Relaxed structures from a DFT study of SiH2Cl2 adsorbed on bare Rh(111)

They can include metastable forms and reference structures, such as a clean host or a free molecule. Learned potentials proposed many of the starting structures, and made any amorphous part.

A slab (Cl2H2Rh64Si), relaxed in r2SCAN+rVV10 with the first 32 atoms held:
69
Lattice="10.7142 0 0 -5.3571 9.2788 0 0 0 27" pbc="T T F"
Rh 0 1.546 5
Rh 2.679 1.546 5
Rh 5.357 1.546 5
Rh 8.036 1.546 5
Rh -1.339 3.866 5
Rh 1.339 3.866 5
Rh 4.018 3.866 5
Rh 6.696 3.866 5
Rh -2.679 6.186 5
Rh 0 6.186 5
Rh 2.679 6.186 5
Rh 5.357 6.186 5
Rh -4.018 8.506 5
Rh -1.339 8.506 5
Rh 1.339 8.506 5
Rh 4.018 8.506 5
Rh 1.339 0.773 7.187
Rh 4.018 0.773 7.187
Rh 6.696 0.773 7.187
Rh 9.375 0.773 7.187
Rh 0 3.093 7.187
Rh 2.679 3.093 7.187
Rh 5.357 3.093 7.187
Rh 8.036 3.093 7.187
Rh -1.339 5.413 7.187
Rh 1.339 5.413 7.187
Rh 4.018 5.413 7.187
Rh 6.696 5.413 7.187
Rh -2.679 7.732 7.187
Rh 0 7.732 7.187
Rh 2.679 7.732 7.187
Rh 5.357 7.732 7.187
Rh 2.677 0.002 9.327
Rh -1.342 2.323 9.328
Rh 1.334 2.312 9.323
Rh 4.005 2.332 9.331
Rh 6.691 2.322 9.327
Rh -2.674 4.638 9.33
Rh 0.007 4.643 9.35
Rh 5.339 4.643 9.333
Rh -1.333 6.951 9.347
Rh 4.009 6.961 9.329
Rh 6.688 6.956 9.331
Rh 2.674 9.274 9.326
Rh 2.665 4.674 9.386
Rh 1.334 6.958 9.362
Rh 0.014 9.267 9.356
Rh 5.343 9.272 9.353
Rh -0.03 1.523 11.504
Rh 2.699 1.512 11.512
Rh 5.335 1.566 11.481
Rh 8.018 1.591 11.476
Rh -1.385 3.862 11.477
Rh 4.047 3.854 11.511
Rh 6.68 3.871 11.483
Rh -2.707 6.187 11.479
Rh 5.374 6.166 11.482
Rh -4.012 8.489 11.476
Rh -1.362 8.517 11.482
Rh 4.059 8.54 11.495
Rh 1.288 8.569 11.522
Rh 1.313 3.814 11.569
Rh -0.067 6.193 11.579
Rh 2.691 6.173 11.682
H 1.317 2.319 12.508
Si 1.722 4.991 13.405
Cl 2.745 8.006 13.389
Cl -0.036 6.043 14.107
H 2.367 4.673 14.705

A slab (Cl2H2Rh64Si), relaxed in r2SCAN+rVV10 with the first 32 atoms held:
69
Lattice="10.7142 0 0 -5.3571 9.2788 0 0 0 27" pbc="T T F"
Rh 0 1.546 5
Rh 2.679 1.546 5
Rh 5.357 1.546 5
Rh 8.036 1.546 5
Rh -1.339 3.866 5
Rh 1.339 3.866 5
Rh 4.018 3.866 5
Rh 6.696 3.866 5
Rh -2.679 6.186 5
Rh 0 6.186 5
Rh 2.679 6.186 5
Rh 5.357 6.186 5
Rh -4.018 8.506 5
Rh -1.339 8.506 5
Rh 1.339 8.506 5
Rh 4.018 8.506 5
Rh 1.339 0.773 7.187
Rh 4.018 0.773 7.187
Rh 6.696 0.773 7.187
Rh 9.375 0.773 7.187
Rh 0 3.093 7.187
Rh 2.679 3.093 7.187
Rh 5.357 3.093 7.187
Rh 8.036 3.093 7.187
Rh -1.339 5.413 7.187
Rh 1.339 5.413 7.187
Rh 4.018 5.413 7.187
Rh 6.696 5.413 7.187
Rh -2.679 7.732 7.187
Rh 0 7.732 7.187
Rh 2.679 7.732 7.187
Rh 5.357 7.732 7.187
Rh 0.003 0.013 9.333
Rh 2.677 0.004 9.326
Rh 5.349 0.007 9.324
Rh 8.029 0.004 9.328
Rh -1.329 2.324 9.333
Rh -0.013 4.646 9.322
Rh 2.672 4.631 9.35
Rh 5.339 4.637 9.349
Rh 8.032 4.641 9.326
Rh -4.022 6.97 9.332
Rh 1.338 6.958 9.329
Rh 4.009 6.955 9.33
Rh 1.37 2.313 9.382
Rh 4.011 2.324 9.36
Rh 6.672 2.314 9.36
Rh -1.342 6.977 9.355
Rh -0.041 1.532 11.51
Rh 5.42 1.549 11.524
Rh 8.048 1.553 11.48
Rh -1.395 3.871 11.509
Rh 6.699 3.875 11.478
Rh -2.712 6.194 11.478
Rh -0.024 6.221 11.503
Rh 2.679 6.224 11.48
Rh 5.356 6.205 11.477
Rh -4.056 8.507 11.481
Rh -1.341 8.457 11.495
Rh 1.373 8.496 11.475
Rh 4.016 8.515 11.481
Rh 1.287 3.916 11.583
Rh 4.038 3.915 11.572
Rh 2.647 1.546 11.675
H 0.018 4.659 12.527
Cl 4.2 0.57 13.403
Si 2.095 2.953 13.411
Cl 3.879 3.956 14.106
H 1.495 2.548 14.708

A slab (Cl2H2Rh64Si), relaxed in r2SCAN+rVV10 with the first 32 atoms held:
69
Lattice="10.7142 0 0 -5.3571 9.2788 0 0 0 27" pbc="T T F"
Rh 0 1.546 5
Rh 2.679 1.546 5
Rh 5.357 1.546 5
Rh 8.036 1.546 5
Rh -1.339 3.866 5
Rh 1.339 3.866 5
Rh 4.018 3.866 5
Rh 6.696 3.866 5
Rh -2.679 6.186 5
Rh 0 6.186 5
Rh 2.679 6.186 5
Rh 5.357 6.186 5
Rh -4.018 8.506 5
Rh -1.339 8.506 5
Rh 1.339 8.506 5
Rh 4.018 8.506 5
Rh 1.339 0.773 7.187
Rh 4.018 0.773 7.187
Rh 6.696 0.773 7.187
Rh 9.375 0.773 7.187
Rh 0 3.093 7.187
Rh 2.679 3.093 7.187
Rh 5.357 3.093 7.187
Rh 8.036 3.093 7.187
Rh -1.339 5.413 7.187
Rh 1.339 5.413 7.187
Rh 4.018 5.413 7.187
Rh 6.696 5.413 7.187
Rh -2.679 7.732 7.187
Rh 0 7.732 7.187
Rh 2.679 7.732 7.187
Rh 5.357 7.732 7.187
Rh -1.341 2.33 9.33
Rh 4.011 2.328 9.331
Rh 6.69 2.322 9.33
Rh -2.676 4.642 9.332
Rh 5.345 4.642 9.335
Rh -1.347 6.963 9.331
Rh 4.014 6.959 9.334
Rh 6.693 6.958 9.334
Rh -2.679 9.277 9.333
Rh 0.002 9.268 9.338
Rh 2.669 9.267 9.337
Rh 5.349 9.276 9.335
Rh 1.334 2.333 9.351
Rh 0.007 4.649 9.357
Rh 2.669 4.642 9.355
Rh 1.337 6.947 9.35
Rh -0.017 1.542 11.477
Rh 2.678 1.539 11.479
Rh 5.353 1.545 11.481
Rh 8.029 1.545 11.482
Rh -1.374 3.847 11.484
Rh 4.042 3.828 11.507
Rh 6.699 3.856 11.484
Rh -2.725 6.183 11.512
Rh 5.382 6.2 11.506
Rh -4.043 8.522 11.482
Rh -1.366 8.542 11.515
Rh 1.338 8.542 11.507
Rh 4.009 8.524 11.488
Rh 1.32 3.826 11.578
Rh -0.049 6.196 11.605
Rh 2.696 6.206 11.601
H 4.017 5.454 12.514
H -1.343 6.918 12.534
Si 1.319 6.007 13.381
Cl 1.32 3.975 14.112
Cl 1.312 7.113 15.101

A slab (Cl2H2Rh64Si), relaxed in r2SCAN+rVV10 with the first 32 atoms held:
69
Lattice="10.7142 0 0 -5.3571 9.2788 0 0 0 27" pbc="T T F"
Rh 0 1.546 5
Rh 2.679 1.546 5
Rh 5.357 1.546 5
Rh 8.036 1.546 5
Rh -1.339 3.866 5
Rh 1.339 3.866 5
Rh 4.018 3.866 5
Rh 6.696 3.866 5
Rh -2.679 6.186 5
Rh 0 6.186 5
Rh 2.679 6.186 5
Rh 5.357 6.186 5
Rh -4.018 8.506 5
Rh -1.339 8.506 5
Rh 1.339 8.506 5
Rh 4.018 8.506 5
Rh 1.339 0.773 7.187
Rh 4.018 0.773 7.187
Rh 6.696 0.773 7.187
Rh 9.375 0.773 7.187
Rh 0 3.093 7.187
Rh 2.679 3.093 7.187
Rh 5.357 3.093 7.187
Rh 8.036 3.093 7.187
Rh -1.339 5.413 7.187
Rh 1.339 5.413 7.187
Rh 4.018 5.413 7.187
Rh 6.696 5.413 7.187
Rh -2.679 7.732 7.187
Rh 0 7.732 7.187
Rh 2.679 7.732 7.187
Rh 5.357 7.732 7.187
Rh 2.672 0.002 9.326
Rh 5.356 0.001 9.328
Rh 8.037 0.007 9.342
Rh 10.702 0.013 9.349
Rh 1.318 2.322 9.345
Rh 4.015 2.319 9.326
Rh 6.707 2.322 9.346
Rh -0.009 4.636 9.333
Rh 2.665 4.636 9.33
Rh 5.363 4.635 9.329
Rh 8.034 4.635 9.333
Rh -4.017 6.96 9.331
Rh -1.344 6.953 9.34
Rh 1.331 6.961 9.333
Rh 4.014 6.965 9.33
Rh 9.361 2.319 9.394
Rh 2.691 1.549 11.473
Rh 5.32 1.554 11.475
Rh 1.361 3.88 11.479
Rh 4.009 3.872 11.48
Rh 6.651 3.888 11.488
Rh -2.717 6.212 11.513
Rh 0.018 6.206 11.509
Rh 2.676 6.181 11.482
Rh 5.345 6.182 11.481
Rh -4.014 8.491 11.477
Rh -1.35 8.522 11.484
Rh 1.321 8.484 11.475
Rh 4.017 8.467 11.475
Rh 0.046 1.517 11.594
Rh 7.98 1.515 11.626
Rh -1.34 3.878 11.582
H -1.344 5.43 12.496
Si 9.174 2.641 13.476
Cl 7.608 1.141 14.017
Cl 0.199 1.484 14.069
H -1.718 3.455 14.701

A slab (Cl2H2Rh64Si), relaxed in r2SCAN+rVV10 with the first 32 atoms held:
69
Lattice="10.7142 0 0 -5.3571 9.2788 0 0 0 27" pbc="T T F"
Rh 0 1.546 5
Rh 2.679 1.546 5
Rh 5.357 1.546 5
Rh 8.036 1.546 5
Rh -1.339 3.866 5
Rh 1.339 3.866 5
Rh 4.018 3.866 5
Rh 6.696 3.866 5
Rh -2.679 6.186 5
Rh 0 6.186 5
Rh 2.679 6.186 5
Rh 5.357 6.186 5
Rh -4.018 8.506 5
Rh -1.339 8.506 5
Rh 1.339 8.506 5
Rh 4.018 8.506 5
Rh 1.339 0.773 7.187
Rh 4.018 0.773 7.187
Rh 6.696 0.773 7.187
Rh 9.375 0.773 7.187
Rh 0 3.093 7.187
Rh 2.679 3.093 7.187
Rh 5.357 3.093 7.187
Rh 8.036 3.093 7.187
Rh -1.339 5.413 7.187
Rh 1.339 5.413 7.187
Rh 4.018 5.413 7.187
Rh 6.696 5.413 7.187
Rh -2.679 7.732 7.187
Rh 0 7.732 7.187
Rh 2.679 7.732 7.187
Rh 5.357 7.732 7.187
Rh -0.004 0.013 9.331
Rh 2.676 0.006 9.332
Rh 5.351 0 9.328
Rh 8.028 0.004 9.326
Rh -1.335 2.333 9.345
Rh 1.333 2.33 9.334
Rh 4.007 2.326 9.335
Rh 6.692 2.325 9.327
Rh -2.67 4.643 9.347
Rh 2.667 4.642 9.333
Rh 5.349 4.639 9.332
Rh 1.331 6.95 9.346
Rh -4.017 6.959 9.328
Rh -1.341 6.953 9.342
Rh 4.004 6.955 9.332
Rh -0.005 4.649 9.393
Rh -0.012 1.518 11.482
Rh 2.677 1.521 11.508
Rh 5.359 1.547 11.485
Rh 8.019 1.535 11.473
Rh 4.04 3.881 11.509
Rh 6.664 3.869 11.475
Rh -2.731 6.213 11.48
Rh 2.698 6.21 11.485
Rh 5.341 6.198 11.48
Rh -4.037 8.512 11.48
Rh -1.36 8.534 11.475
Rh 1.344 8.529 11.475
Rh 4.01 8.509 11.48
Rh -1.4 3.849 11.592
Rh 1.335 3.865 11.593
Rh -0.021 6.247 11.619
H 2.668 3.09 12.503
Si 0.321 4.585 13.489
Cl -0.114 6.684 14.036
Cl -1.593 3.714 14.058
H 1.083 4.264 14.719

A slab (Cl2H2Rh64Si), relaxed in r2SCAN+rVV10 with the first 32 atoms held:
69
Lattice="10.7142 0 0 -5.3571 9.2788 0 0 0 27" pbc="T T F"
Rh 0 1.546 5
Rh 2.679 1.546 5
Rh 5.357 1.546 5
Rh 8.036 1.546 5
Rh -1.339 3.866 5
Rh 1.339 3.866 5
Rh 4.018 3.866 5
Rh 6.696 3.866 5
Rh -2.679 6.186 5
Rh 0 6.186 5
Rh 2.679 6.186 5
Rh 5.357 6.186 5
Rh -4.018 8.506 5
Rh -1.339 8.506 5
Rh 1.339 8.506 5
Rh 4.018 8.506 5
Rh 1.339 0.773 7.187
Rh 4.018 0.773 7.187
Rh 6.696 0.773 7.187
Rh 9.375 0.773 7.187
Rh 0 3.093 7.187
Rh 2.679 3.093 7.187
Rh 5.357 3.093 7.187
Rh 8.036 3.093 7.187
Rh -1.339 5.413 7.187
Rh 1.339 5.413 7.187
Rh 4.018 5.413 7.187
Rh 6.696 5.413 7.187
Rh -2.679 7.732 7.187
Rh 0 7.732 7.187
Rh 2.679 7.732 7.187
Rh 5.357 7.732 7.187
Rh -1.343 2.33 9.332
Rh 1.341 2.321 9.33
Rh 4.016 2.316 9.34
Rh 6.691 2.323 9.333
Rh -2.68 4.646 9.339
Rh 2.675 4.641 9.328
Rh 5.359 4.643 9.341
Rh -4.014 6.963 9.34
Rh 4.018 6.957 9.33
Rh -5.346 9.273 9.334
Rh -2.68 9.273 9.34
Rh -0.006 9.276 9.338
Rh 2.668 9.277 9.332
Rh -0.013 4.656 9.351
Rh -1.352 6.966 9.367
Rh 1.318 6.962 9.351
Rh -0.01 1.547 11.482
Rh 8.037 1.546 11.48
Rh 2.638 1.581 11.514
Rh 5.379 1.574 11.509
Rh -1.339 3.838 11.483
Rh 6.684 3.834 11.51
Rh 1.338 3.858 11.478
Rh 3.994 3.88 11.489
Rh 2.685 6.191 11.478
Rh 5.308 6.204 11.514
Rh -4.059 8.53 11.5
Rh 1.364 8.52 11.483
Rh 4.013 8.514 11.482
Rh -2.706 6.159 11.595
Rh 0.038 6.164 11.587
Rh -1.329 8.544 11.595
H 4.02 0.787 12.517
H 6.688 5.403 12.517
Si -1.768 7.208 13.36
Cl -0.015 6.189 14.105
Cl -2.717 7.753 15.091

A slab (Cl2H2Rh64Si), relaxed in r2SCAN+rVV10 with the first 32 atoms held:
69
Lattice="10.7142 0 0 -5.3571 9.2788 0 0 0 27" pbc="T T F"
Rh 0 1.546 5
Rh 2.679 1.546 5
Rh 5.357 1.546 5
Rh 8.036 1.546 5
Rh -1.339 3.866 5
Rh 1.339 3.866 5
Rh 4.018 3.866 5
Rh 6.696 3.866 5
Rh -2.679 6.186 5
Rh 0 6.186 5
Rh 2.679 6.186 5
Rh 5.357 6.186 5
Rh -4.018 8.506 5
Rh -1.339 8.506 5
Rh 1.339 8.506 5
Rh 4.018 8.506 5
Rh 1.339 0.773 7.187
Rh 4.018 0.773 7.187
Rh 6.696 0.773 7.187
Rh 9.375 0.773 7.187
Rh 0 3.093 7.187
Rh 2.679 3.093 7.187
Rh 5.357 3.093 7.187
Rh 8.036 3.093 7.187
Rh -1.339 5.413 7.187
Rh 1.339 5.413 7.187
Rh 4.018 5.413 7.187
Rh 6.696 5.413 7.187
Rh -2.679 7.732 7.187
Rh 0 7.732 7.187
Rh 2.679 7.732 7.187
Rh 5.357 7.732 7.187
Rh 0 0.016 9.349
Rh 2.679 0.009 9.331
Rh 5.359 -0.001 9.327
Rh 8.033 0 9.336
Rh -1.339 2.324 9.328
Rh 1.334 2.324 9.328
Rh 4.005 2.333 9.335
Rh 6.694 2.321 9.327
Rh 5.34 4.644 9.333
Rh 4.021 6.966 9.322
Rh 6.694 6.957 9.329
Rh -2.661 4.633 9.355
Rh -0.001 4.644 9.362
Rh 2.643 4.637 9.387
Rh -1.324 6.955 9.353
Rh 1.338 6.957 9.35
Rh -0.009 1.489 11.495
Rh 2.704 1.534 11.483
Rh 5.344 1.563 11.483
Rh 7.984 1.555 11.481
Rh -1.418 3.88 11.522
Rh 4.043 3.859 11.526
Rh 6.667 3.876 11.482
Rh -2.699 6.198 11.485
Rh 5.378 6.192 11.481
Rh -4.011 8.497 11.477
Rh -1.355 8.524 11.48
Rh 4.046 8.528 11.498
Rh 1.304 8.559 11.502
Rh -0.044 6.229 11.584
Rh 2.725 6.221 11.562
Rh 1.358 3.849 11.668
H 2.715 7.733 12.488
Cl -0.209 2.891 13.384
Si 2.043 5.181 13.404
Cl 0.253 6.21 14.097
H 2.624 4.771 14.708

A slab (Cl2H2Rh64Si), relaxed in r2SCAN+rVV10 with the first 32 atoms held:
69
Lattice="10.7142 0 0 -5.3571 9.2788 0 0 0 27" pbc="T T F"
Rh 0 1.546 5
Rh 2.679 1.546 5
Rh 5.357 1.546 5
Rh 8.036 1.546 5
Rh -1.339 3.866 5
Rh 1.339 3.866 5
Rh 4.018 3.866 5
Rh 6.696 3.866 5
Rh -2.679 6.186 5
Rh 0 6.186 5
Rh 2.679 6.186 5
Rh 5.357 6.186 5
Rh -4.018 8.506 5
Rh -1.339 8.506 5
Rh 1.339 8.506 5
Rh 4.018 8.506 5
Rh 1.339 0.773 7.187
Rh 4.018 0.773 7.187
Rh 6.696 0.773 7.187
Rh 9.375 0.773 7.187
Rh 0 3.093 7.187
Rh 2.679 3.093 7.187
Rh 5.357 3.093 7.187
Rh 8.036 3.093 7.187
Rh -1.339 5.413 7.187
Rh 1.339 5.413 7.187
Rh 4.018 5.413 7.187
Rh 6.696 5.413 7.187
Rh -2.679 7.732 7.187
Rh 0 7.732 7.187
Rh 2.679 7.732 7.187
Rh 5.357 7.732 7.187
Rh 0 0.004 9.332
Rh 8.033 0.009 9.334
Rh -1.34 2.322 9.332
Rh 1.332 2.327 9.336
Rh 4.012 2.322 9.331
Rh 6.703 2.332 9.34
Rh 2.668 4.641 9.331
Rh 5.367 4.643 9.338
Rh -4.022 6.965 9.33
Rh 4.02 6.959 9.335
Rh -2.68 9.275 9.338
Rh -0.009 9.277 9.33
Rh -0.009 4.646 9.355
Rh -2.67 4.651 9.354
Rh -1.341 6.954 9.357
Rh 1.325 6.955 9.354
Rh 0 1.518 11.506
Rh 8.018 1.538 11.488
Rh 2.689 1.563 11.488
Rh 5.356 1.555 11.482
Rh 1.384 3.864 11.508
Rh 4.019 3.87 11.481
Rh 6.663 3.86 11.516
Rh 2.684 6.191 11.481
Rh 5.327 6.19 11.488
Rh -4.059 8.537 11.509
Rh 1.337 8.519 11.477
Rh 4.002 8.508 11.482
Rh -1.326 8.554 11.508
Rh -1.35 3.835 11.592
Rh -2.725 6.21 11.592
Rh 0.035 6.212 11.58
H -0.04 3.076 12.512
H -2.735 7.738 12.509
Si -1.942 5.079 13.375
Cl -0.177 6.104 14.102
Cl 7.821 4.533 15.101

A slab (Cl2H2Rh64Si), relaxed in r2SCAN+rVV10 with the first 32 atoms held:
69
Lattice="10.7142 0 0 -5.3571 9.2788 0 0 0 27" pbc="T T F"
Rh 0 1.546 5
Rh 2.679 1.546 5
Rh 5.357 1.546 5
Rh 8.036 1.546 5
Rh -1.339 3.866 5
Rh 1.339 3.866 5
Rh 4.018 3.866 5
Rh 6.696 3.866 5
Rh -2.679 6.186 5
Rh 0 6.186 5
Rh 2.679 6.186 5
Rh 5.357 6.186 5
Rh -4.018 8.506 5
Rh -1.339 8.506 5
Rh 1.339 8.506 5
Rh 4.018 8.506 5
Rh 1.339 0.773 7.187
Rh 4.018 0.773 7.187
Rh 6.696 0.773 7.187
Rh 9.375 0.773 7.187
Rh 0 3.093 7.187
Rh 2.679 3.093 7.187
Rh 5.357 3.093 7.187
Rh 8.036 3.093 7.187
Rh -1.339 5.413 7.187
Rh 1.339 5.413 7.187
Rh 4.018 5.413 7.187
Rh 6.696 5.413 7.187
Rh -2.679 7.732 7.187
Rh 0 7.732 7.187
Rh 2.679 7.732 7.187
Rh 5.357 7.732 7.187
Rh 2.675 0.002 9.322
Rh 5.342 0 9.342
Rh 8.032 0.002 9.327
Rh -1.324 2.319 9.327
Rh 6.684 2.319 9.322
Rh -2.677 4.647 9.326
Rh -0.005 4.647 9.328
Rh 5.344 4.639 9.342
Rh -4.022 6.971 9.339
Rh -1.335 6.966 9.333
Rh 1.34 6.954 9.332
Rh 4.011 6.957 9.328
Rh 0.016 0.004 9.354
Rh 1.354 2.331 9.368
Rh 3.994 2.326 9.376
Rh 2.678 4.637 9.352
Rh 5.402 1.546 11.482
Rh -0.053 1.556 11.501
Rh 8.035 1.554 11.475
Rh -1.365 3.863 11.48
Rh 6.707 3.864 11.472
Rh -2.687 6.151 11.469
Rh -0.031 6.213 11.503
Rh 2.692 6.241 11.504
Rh 5.35 6.193 11.472
Rh -4.056 8.499 11.523
Rh -1.307 8.499 11.516
Rh 1.351 8.527 11.483
Rh 4.002 8.513 11.481
Rh 1.3 3.898 11.593
Rh 4.066 3.885 11.576
Rh 2.69 1.519 11.685
H 1.275 5.415 12.512
Si 2.22 2.963 13.397
Cl -2.655 8.976 13.425
Cl 3.995 3.96 14.114
H 1.633 2.533 14.693

A slab (Cl2H2Rh64Si), relaxed in rev-vdW-DF2 with the first 32 atoms held:
69
Lattice="10.7806 0 0 -5.3903 9.3363 0 0 0 27.1674" pbc="T T F"
Rh 0 1.556 5.031
Rh 2.696 1.556 5.031
Rh 5.39 1.556 5.031
Rh 8.086 1.556 5.031
Rh -1.347 3.89 5.031
Rh 1.347 3.89 5.031
Rh 4.043 3.89 5.031
Rh 6.737 3.89 5.031
Rh -2.696 6.224 5.031
Rh 0 6.224 5.031
Rh 2.696 6.224 5.031
Rh 5.39 6.224 5.031
Rh -4.043 8.559 5.031
Rh -1.347 8.559 5.031
Rh 1.347 8.559 5.031
Rh 4.043 8.559 5.031
Rh 1.347 0.778 7.232
Rh 4.043 0.778 7.232
Rh 6.737 0.778 7.232
Rh 9.433 0.778 7.232
Rh 0 3.112 7.232
Rh 2.696 3.112 7.232
Rh 5.39 3.112 7.232
Rh 8.086 3.112 7.232
Rh -1.347 5.447 7.232
Rh 1.347 5.447 7.232
Rh 4.043 5.447 7.232
Rh 6.738 5.447 7.232
Rh -2.696 7.78 7.232
Rh 0 7.78 7.232
Rh 2.696 7.78 7.232
Rh 5.39 7.78 7.232
Rh 8.075 0 9.392
Rh -1.353 2.343 9.392
Rh 1.348 2.336 9.39
Rh 4.04 2.332 9.401
Rh 6.731 2.338 9.394
Rh -2.697 4.675 9.399
Rh -0.013 4.684 9.411
Rh 2.691 4.671 9.388
Rh 5.39 4.672 9.401
Rh -4.04 7.006 9.403
Rh -1.359 7.009 9.424
Rh 1.327 7.005 9.411
Rh 4.041 7.001 9.39
Rh -5.382 9.332 9.394
Rh -2.698 9.332 9.402
Rh -0.007 9.335 9.399
Rh -0.009 1.557 11.555
Rh 2.655 1.59 11.586
Rh 5.412 1.582 11.581
Rh 8.086 1.556 11.554
Rh -1.347 3.862 11.556
Rh 1.347 3.882 11.551
Rh 4.02 3.904 11.562
Rh 6.727 3.858 11.581
Rh 2.702 6.229 11.551
Rh 5.341 6.242 11.586
Rh -4.084 8.582 11.574
Rh 1.372 8.571 11.556
Rh 4.038 8.566 11.555
Rh -2.721 6.197 11.661
Rh 0.038 6.202 11.651
Rh -1.337 8.594 11.661
H 4.044 0.792 12.595
H 6.727 5.438 12.594
Si -1.8 7.264 13.448
Cl -0.029 6.241 14.188
Cl -2.755 7.814 15.192

A slab (Cl2H2Rh64Si), relaxed in vdW-DF2 with the first 32 atoms held:
69
Lattice="11.1738 0 0 -5.5869 9.6768 0 0 0 28.1583" pbc="T T F"
Rh 0 1.612 5.215
Rh 2.794 1.612 5.215
Rh 5.587 1.612 5.215
Rh 8.381 1.612 5.215
Rh -1.396 4.032 5.215
Rh 1.396 4.032 5.215
Rh 4.19 4.032 5.215
Rh 6.983 4.032 5.215
Rh -2.794 6.451 5.215
Rh 0 6.451 5.215
Rh 2.794 6.451 5.215
Rh 5.587 6.451 5.215
Rh -4.19 8.871 5.215
Rh -1.396 8.871 5.215
Rh 1.396 8.871 5.215
Rh 4.19 8.871 5.215
Rh 1.396 0.806 7.495
Rh 4.19 0.806 7.495
Rh 6.983 0.806 7.495
Rh 9.777 0.806 7.495
Rh 0 3.226 7.495
Rh 2.794 3.226 7.495
Rh 5.587 3.226 7.495
Rh 8.381 3.226 7.495
Rh -1.396 5.645 7.495
Rh 1.396 5.645 7.495
Rh 4.19 5.645 7.495
Rh 6.983 5.645 7.495
Rh -2.794 8.064 7.495
Rh 0 8.064 7.495
Rh 2.794 8.064 7.495
Rh 5.587 8.064 7.495
Rh 8.367 0.002 9.729
Rh 1.398 2.417 9.726
Rh 4.187 2.415 9.741
Rh 6.975 2.424 9.734
Rh 9.769 2.429 9.729
Rh -2.798 4.85 9.743
Rh 2.791 4.84 9.725
Rh 5.589 4.843 9.741
Rh -0.015 4.855 9.746
Rh -4.184 7.26 9.743
Rh 1.375 7.262 9.746
Rh 4.192 7.257 9.727
Rh -5.578 9.671 9.729
Rh -2.792 9.671 9.742
Rh -0.012 9.675 9.743
Rh -1.413 7.267 9.768
Rh -0.01 1.614 11.971
Rh 5.616 1.639 12.006
Rh 8.379 1.614 11.971
Rh 2.744 1.65 12.014
Rh -1.391 4.004 11.973
Rh 1.398 4.023 11.967
Rh 4.162 4.048 11.978
Rh 6.976 3.994 12.006
Rh 0.047 6.424 12.045
Rh 2.802 6.455 11.967
Rh 5.53 6.475 12.014
Rh -4.243 8.901 11.983
Rh 1.424 8.88 11.973
Rh 4.184 8.879 11.971
Rh -2.802 6.429 12.129
Rh -1.382 8.889 12.129
H 4.175 0.831 12.977
H 6.955 5.646 12.977
Si -1.912 7.555 13.96
Cl -0.202 6.568 14.874
Cl -3.022 8.196 15.62
